Relaxed structures: Immm Ti3B4(001) on Fm-3m Pd(111)

8 cells of Ti3B4(001) on 12 of Pd(111), with [1-20] along [2-31]; the film is strained by +1.5% and −1.6% in the plane and −0.1% along its normal. The learned potential PET-MAD placed the film on the substrate, for up to three pairs of terminations. DFT then relaxed up to 6 Å on each side of the interface, with the rest of the substrate held and the rest of the film rigid, and the same atoms of each slab alone.

The interface (64 B, 72 Pd and 48 Ti atoms), relaxed in r2SCAN+rVV10:
184
Lattice="-1.3779 7.1597 0 -11.023 0 0 0 0 38.4" pbc="T T F"
Pd -9.642 0.795 6.622
Pd -6.887 0.795 6.622
Pd -4.131 0.795 6.622
Pd -1.375 0.795 6.622
Pd -11.02 3.182 6.622
Pd -8.265 3.182 6.622
Pd -5.509 3.182 6.622
Pd -2.753 3.182 6.622
Pd -9.642 5.568 6.622
Pd -6.887 5.568 6.622
Pd -4.131 5.568 6.622
Pd -1.375 5.568 6.622
Pd -11.022 1.588 8.877
Pd -8.266 1.588 8.877
Pd -5.511 1.588 8.877
Pd -2.755 1.588 8.877
Pd -9.644 3.975 8.877
Pd -6.888 3.975 8.877
Pd -4.133 3.975 8.877
Pd -1.377 3.975 8.877
Pd -11.022 6.361 8.877
Pd -8.266 6.361 8.877
Pd -5.511 6.361 8.877
Pd -2.755 6.361 8.877
Pd -8.267 0 11.105
Pd -5.512 0 11.105
Pd -2.756 0 11.105
Pd 0 0 11.105
Pd -9.645 2.387 11.105
Pd -6.889 2.387 11.105
Pd -4.134 2.387 11.105
Pd -1.378 2.387 11.105
Pd -11.023 4.773 11.105
Pd -8.267 4.773 11.105
Pd -5.511 4.773 11.105
Pd -2.756 4.773 11.105
Pd -6.902 0.83 13.316
Pd -4.111 0.839 13.299
Pd -1.326 0.819 13.341
Pd -5.5 3.227 13.285
Pd -2.712 3.215 13.32
Pd -6.889 5.612 13.287
Pd -4.096 5.611 13.316
Pd -9.634 0.777 13.422
Pd -10.99 3.167 13.402
Pd -8.284 3.195 13.359
Pd -9.658 5.556 13.396
Pd -1.335 5.576 13.366
Pd -2.706 1.626 15.519
Pd -5.496 1.651 15.49
Pd -6.88 4.041 15.487
Pd -4.111 4.013 15.503
Pd -8.271 6.415 15.525
Pd -5.509 6.413 15.496
Pd -8.274 1.626 15.639
Pd -1.324 4.001 15.621
Pd -2.695 6.41 15.574
Pd -10.974 1.588 15.761
Pd -9.662 3.973 15.757
Pd -11.029 6.353 15.799
Pd -6.774 2.513 17.737
Pd -4.155 7.141 17.727
Pd -5.479 0.107 17.792
Pd -4.082 2.382 17.786
Pd -5.466 4.824 17.815
Pd -2.78 4.798 17.756
Pd -8.132 4.872 17.771
Pd -8.126 0.031 17.883
Pd -1.421 2.47 17.874
Pd -0.105 0.11 18.234
Pd -9.45 2.377 18.223
Pd -10.969 4.821 18.336
Ti -4.521 3.503 19.949
Ti -2.631 0.835 19.958
Ti -6.921 1.632 19.962
Ti -11.259 2.571 20.004
Ti -8.81 4.365 19.999
Ti -2.119 5.253 19.999
Ti -6.405 6.127 19.951
Ti -10.694 7.05 20.006
B -0.473 0.339 20.759
B -4.776 1.233 20.801
B -9.078 2.122 20.761
B -2.377 3.038 20.822
B -6.664 3.909 20.814
B -10.976 4.81 20.754
B -4.264 5.715 20.814
B -8.552 6.585 20.822
B -10.287 1.231 21.645
B -7.868 3.006 21.64
B -3.06 6.617 21.639
B -5.968 0.324 21.654
B -3.583 2.14 21.653
B -1.159 3.922 21.655
B -5.465 4.812 21.662
B -9.768 5.698 21.654
Ti -8.128 0.778 22.527
Ti -1.423 1.684 22.526
Ti -5.722 2.57 22.523
Ti -10.027 3.465 22.517
Ti -3.316 4.371 22.534
Ti -7.612 5.251 22.534
Ti -11.925 6.156 22.517
Ti -5.206 7.053 22.523
B -5.979 0.334 23.427
B -10.287 1.231 23.416
B -3.571 2.129 23.427
B -7.878 3.014 23.421
B -1.154 3.92 23.424
B -5.464 4.811 23.429
B -9.774 5.701 23.424
B -3.05 6.608 23.421
B -0.47 0.339 24.338
B -4.775 1.231 24.342
B -9.081 2.123 24.338
B -2.365 3.024 24.338
B -6.67 3.913 24.339
B -10.976 4.811 24.346
B -4.258 5.708 24.338
B -8.563 6.598 24.338
Ti -2.622 0.783 25.062
Ti -6.928 1.678 25.062
Ti -11.234 2.573 25.062
Ti -4.517 3.468 25.062
Ti -8.823 4.363 25.062
Ti -2.106 5.258 25.062
Ti -6.411 6.153 25.062
Ti -10.717 7.048 25.062
Ti -0.47 0.336 26.849
Ti -4.776 1.231 26.849
Ti -9.082 2.126 26.849
Ti -2.365 3.021 26.849
Ti -6.671 3.916 26.849
Ti -10.976 4.811 26.849
Ti -4.259 5.706 26.849
Ti -8.565 6.601 26.849
B -2.623 0.784 27.553
B -6.929 1.679 27.553
B -11.234 2.574 27.553
B -4.517 3.469 27.553
B -8.823 4.363 27.553
B -2.106 5.258 27.553
B -6.412 6.153 27.553
B -10.718 7.048 27.553
B -8.134 0.784 28.467
B -1.417 1.679 28.467
B -5.723 2.574 28.467
B -10.029 3.469 28.467
B -3.312 4.364 28.467
B -7.617 5.258 28.467
B -11.923 6.153 28.467
B -5.206 7.048 28.467
Ti -5.981 0.336 29.366
Ti -10.287 1.23 29.366
Ti -3.57 2.126 29.366
Ti -7.875 3.021 29.366
Ti -1.158 3.915 29.366
Ti -5.464 4.81 29.366
Ti -9.77 5.705 29.366
Ti -3.053 6.6 29.366
B -8.133 0.783 30.234
B -1.416 1.678 30.234
B -5.722 2.573 30.234
B -10.028 3.468 30.234
B -3.311 4.363 30.234
B -7.617 5.258 30.234
B -11.922 6.153 30.234
B -5.205 7.048 30.234
B -2.622 0.785 31.164
B -6.928 1.68 31.164
B -11.234 2.575 31.164
B -4.517 3.469 31.164
B -8.823 4.364 31.164
B -2.105 5.259 31.164
B -6.411 6.154 31.164
B -10.717 7.049 31.164
Ti -0.47 0.338 31.814
Ti -4.776 1.233 31.814
Ti -9.082 2.128 31.814
Ti -2.365 3.023 31.814
Ti -6.67 3.918 31.814
Ti -10.976 4.813 31.814
Ti -4.259 5.708 31.814
Ti -8.565 6.603 31.814

The strained slab of Immm Ti3B4(001) alone (64 B and 48 Ti atoms), relaxed in r2SCAN+rVV10:
112
Lattice="-1.3779 7.1597 0 -11.023 0 0 0 0 25.6" pbc="T T F"
Ti -2.62 0.782 6.921
Ti -6.926 1.677 6.921
Ti -11.232 2.572 6.921
Ti -4.515 3.467 6.921
Ti -8.821 4.362 6.921
Ti -2.103 5.257 6.921
Ti -6.409 6.152 6.921
Ti -10.715 7.047 6.921
B -0.467 0.334 7.603
B -4.773 1.229 7.603
B -9.079 2.124 7.603
B -2.362 3.019 7.603
B -6.668 3.914 7.603
B -10.973 4.809 7.603
B -4.256 5.704 7.603
B -8.562 6.599 7.603
B -5.979 0.334 8.509
B -10.285 1.229 8.509
B -3.567 2.124 8.509
B -7.873 3.019 8.509
B -1.156 3.914 8.509
B -5.462 4.809 8.509
B -9.768 5.704 8.509
B -3.051 6.599 8.509
Ti -8.132 0.782 9.384
Ti -1.415 1.677 9.384
Ti -5.72 2.572 9.384
Ti -10.026 3.467 9.384
Ti -3.309 4.362 9.384
Ti -7.615 5.257 9.384
Ti -11.921 6.152 9.384
Ti -5.204 7.047 9.384
B -5.979 0.334 10.279
B -10.285 1.229 10.279
B -3.567 2.124 10.279
B -7.873 3.019 10.279
B -1.156 3.914 10.279
B -5.462 4.809 10.279
B -9.768 5.704 10.279
B -3.051 6.599 10.279
B -0.467 0.334 11.204
B -4.773 1.229 11.204
B -9.079 2.124 11.204
B -2.362 3.019 11.204
B -6.668 3.914 11.204
B -10.974 4.809 11.204
B -4.256 5.704 11.204
B -8.562 6.599 11.204
Ti -2.62 0.782 11.907
Ti -6.926 1.677 11.907
Ti -11.232 2.572 11.907
Ti -4.515 3.467 11.907
Ti -8.821 4.362 11.907
Ti -2.103 5.257 11.907
Ti -6.409 6.152 11.907
Ti -10.715 7.047 11.907
Ti -0.468 0.334 13.694
Ti -4.774 1.229 13.694
Ti -9.08 2.124 13.694
Ti -2.363 3.019 13.694
Ti -6.668 3.914 13.694
Ti -10.974 4.809 13.694
Ti -4.257 5.704 13.694
Ti -8.563 6.599 13.694
B -2.62 0.782 14.398
B -6.926 1.677 14.398
B -11.232 2.572 14.398
B -4.515 3.467 14.398
B -8.821 4.362 14.398
B -2.104 5.257 14.398
B -6.41 6.152 14.398
B -10.716 7.047 14.398
B -8.132 0.782 15.312
B -1.415 1.677 15.312
B -5.721 2.572 15.312
B -10.027 3.467 15.312
B -3.309 4.362 15.312
B -7.615 5.257 15.312
B -11.921 6.152 15.312
B -5.204 7.047 15.312
Ti -5.979 0.334 16.211
Ti -10.285 1.229 16.211
Ti -3.567 2.124 16.211
Ti -7.873 3.019 16.211
Ti -1.156 3.914 16.211
Ti -5.462 4.809 16.211
Ti -9.768 5.704 16.211
Ti -3.051 6.599 16.211
B -8.131 0.782 17.079
B -1.414 1.677 17.079
B -5.72 2.572 17.079
B -10.026 3.467 17.079
B -3.309 4.362 17.079
B -7.614 5.256 17.079
B -11.92 6.152 17.079
B -5.203 7.046 17.079
B -2.62 0.783 18.009
B -6.926 1.678 18.009
B -11.232 2.573 18.009
B -4.514 3.468 18.009
B -8.82 4.363 18.009
B -2.103 5.258 18.009
B -6.409 6.153 18.009
B -10.715 7.048 18.009
Ti -0.468 0.337 18.659
Ti -4.774 1.232 18.659
Ti -9.079 2.127 18.659
Ti -2.362 3.021 18.659
Ti -6.668 3.916 18.659
Ti -10.974 4.811 18.659
Ti -4.257 5.706 18.659
Ti -8.563 6.601 18.659
